Relaxed surfaces of ZrTh3O8 (R-3m)

Miller indices refer to the conventional cell with roughly a = 3.9 Å, c = 37.8 Å. A slab's termination, or an adsorbate's site, needn't be the most stable one. Unless it was free, the lattice is the bulk crystal's, which may come from another functional.

A (0001) slab (8 O, 3 Th and 1 Zr atoms), relaxed in r2SCAN with the first 6 atoms held:
12
Lattice="3.902 0 0 -1.951 3.3793 0 0 0 26.4896" pbc="T T F"
O 0 2.253 11.101
Th 1.951 1.126 11.928
O 0 0 12.762
O 1.951 1.126 14.289
Zr 0 0 14.89
O 0 2.253 15.492
O 0 0 7.881
Th 0 2.253 8.674
O 1.951 1.126 9.507
O 0 0 16.987
Th 0 2.253 17.824
O 1.951 1.126 18.606

A (10-14) slab (32 O, 12 Th and 4 Zr atoms), relaxed in r2SCAN with the first 24 atoms held:
48
Lattice="3.902 0 0 0 13.2963 0 0 0 26.8696" pbc="T T F"
O 0 8.968 11.01
O 1.951 12.348 10.989
O 0 2.003 11.124
O 1.951 5.49 11.065
Zr 0 0 11.845
Th 0 6.648 11.845
Th 1.951 10.128 11.789
Th 1.951 3.168 11.901
O 1.951 7.807 12.625
O 0 11.294 12.566
O 1.951 0.948 12.701
O 0 4.328 12.681
O 0 0.197 14.169
O 0 6.635 14.244
O 1.951 10.113 14.189
O 1.951 3.148 14.303
Zr 1.951 1.145 15.024
Th 1.951 7.793 15.024
Th 0 11.273 14.968
Th 0 4.314 15.081
O 1.951 12.439 15.746
O 0 8.952 15.804
O 0 2.093 15.88
O 1.951 5.474 15.86
O 0 4.337 7.927
O 1.951 7.811 7.877
O 1.951 0.809 7.997
O 0 11.263 8.038
Th 0 8.985 8.603
Th 0 2.025 8.716
Th 1.951 5.504 8.671
Zr 1.951 12.208 8.897
O 1.951 10.116 9.447
O 1.951 3.16 9.513
O 0 6.647 9.47
O 0 13.191 9.673
O 1.951 1.251 17.197
O 0 4.325 17.423
O 1.951 7.794 17.4
O 0 11.281 17.357
Zr 0 2.233 17.973
Th 0 8.937 18.199
Th 1.951 12.416 18.154
Th 1.951 5.457 18.266
O 1.951 3.178 18.831
O 0 0.336 18.873
O 1.951 10.104 18.942
O 0 6.631 18.992

A (10-17) slab (32 O, 12 Th and 4 Zr atoms), relaxed in r2SCAN with the first 19 atoms held:
48
Lattice="3.902 0 0 -1.951 14.7872 0 0 0 27.2733" pbc="T T F"
O 1.951 9.38 11.476
O 1.951 0.584 11.694
O 0 6.47 11.979
Th 0 10.686 11.984
O 1.951 11.986 12.496
Zr 1.951 7.58 12.611
O 1.951 3.173 12.725
Th 0 4.473 13.237
O 0 8.689 13.243
O 1.951 14.575 13.528
O 1.951 5.779 13.746
Th 1.951 1.087 14.04
O 0 11.182 14.335
O 0 2.386 14.553
O 1.951 8.272 14.838
Th 1.951 12.488 14.843
O 0 13.788 15.355
Zr 0 9.381 15.47
O 0 4.975 15.584
O 1.951 10.745 7.815
Th 0 12.055 8.423
O 0 7.501 8.661
O 1.951 13.298 8.768
Th 1.951 8.789 9.109
O 1.951 4.776 9.311
O 0 10.129 9.654
O 0 1.458 9.916
Zr 0 5.857 9.978
Th 1.951 2.699 10.371
O 1.951 6.976 10.516
O 0 12.739 10.605
O 0 3.981 10.956
Th 1.951 14.144 11.065
O 1.951 10.53 16.115
Th 1.951 6.205 16.213
O 1.951 1.552 16.36
O 0 7.552 16.652
Th 0 2.864 16.889
O 1.951 13.069 17.136
O 1.951 4.09 17.362
O 0 9.976 17.545
Th 0 14.34 17.691
Zr 1.951 11.183 18.122
O 0 0.832 18.195
O 1.951 7.025 18.519
O 0 12.194 18.729
Th 0 8.245 18.877
O 1.951 9.593 19.435

A (1 0 -1 10) slab (40 O, 15 Th and 5 Zr atoms), relaxed in r2SCAN with the first 28 atoms held:
60
Lattice="3.902 0 0 0 16.8336 0 0 0 29.885" pbc="T T F"
O 1.951 12.045 12.03
O 0 3.462 12.18
O 1.951 14.772 12.607
O 0 6.104 12.832
Th 0 16.14 12.89
Th 1.951 7.477 13.112
O 1.951 0.679 13.17
O 0 8.846 13.395
O 1.951 3.321 13.822
O 0 11.572 13.972
Zr 0 4.522 14.257
Th 1.951 12.939 14.257
O 0 14.307 14.541
O 1.951 5.723 14.691
O 0 0.199 15.118
O 1.951 8.365 15.344
Th 1.951 1.568 15.402
Th 0 9.739 15.623
O 0 2.941 15.681
O 1.951 11.107 15.907
O 0 5.583 16.334
O 1.951 13.833 16.483
Zr 1.951 6.784 16.768
Th 0 15.2 16.768
O 1.951 16.568 17.053
O 0 7.985 17.202
O 1.951 2.46 17.629
O 0 10.627 17.855
O 0 1.475 7.918
Th 1.951 2.841 8.258
O 0 4.194 8.42
O 1.951 15.792 9.019
Zr 0 0.071 9.473
O 1.951 1.336 9.825
O 0 12.518 10.101
O 1.951 3.832 10.338
Th 1.951 13.827 10.392
Th 0 5.236 10.597
O 0 15.21 10.74
O 1.951 6.444 10.891
O 0 1.051 11.341
O 1.951 9.404 11.525
Th 0 10.662 11.745
Zr 1.951 2.327 11.828
Th 0 3.866 17.901
O 1.951 5.181 18.221
Th 1.951 12.017 18.157
O 0 13.277 18.367
O 1.951 7.699 18.724
O 0 16.339 19.009
Zr 0 8.953 19.093
Th 1.951 0.698 19.259
O 0 2.176 19.576
O 1.951 10.069 19.564
O 0 4.818 20.135
Th 1.951 6.205 20.444
O 0 7.548 20.678
O 1.951 1.717 21.464
Th 0 3.077 21.634
O 1.951 4.414 22.031
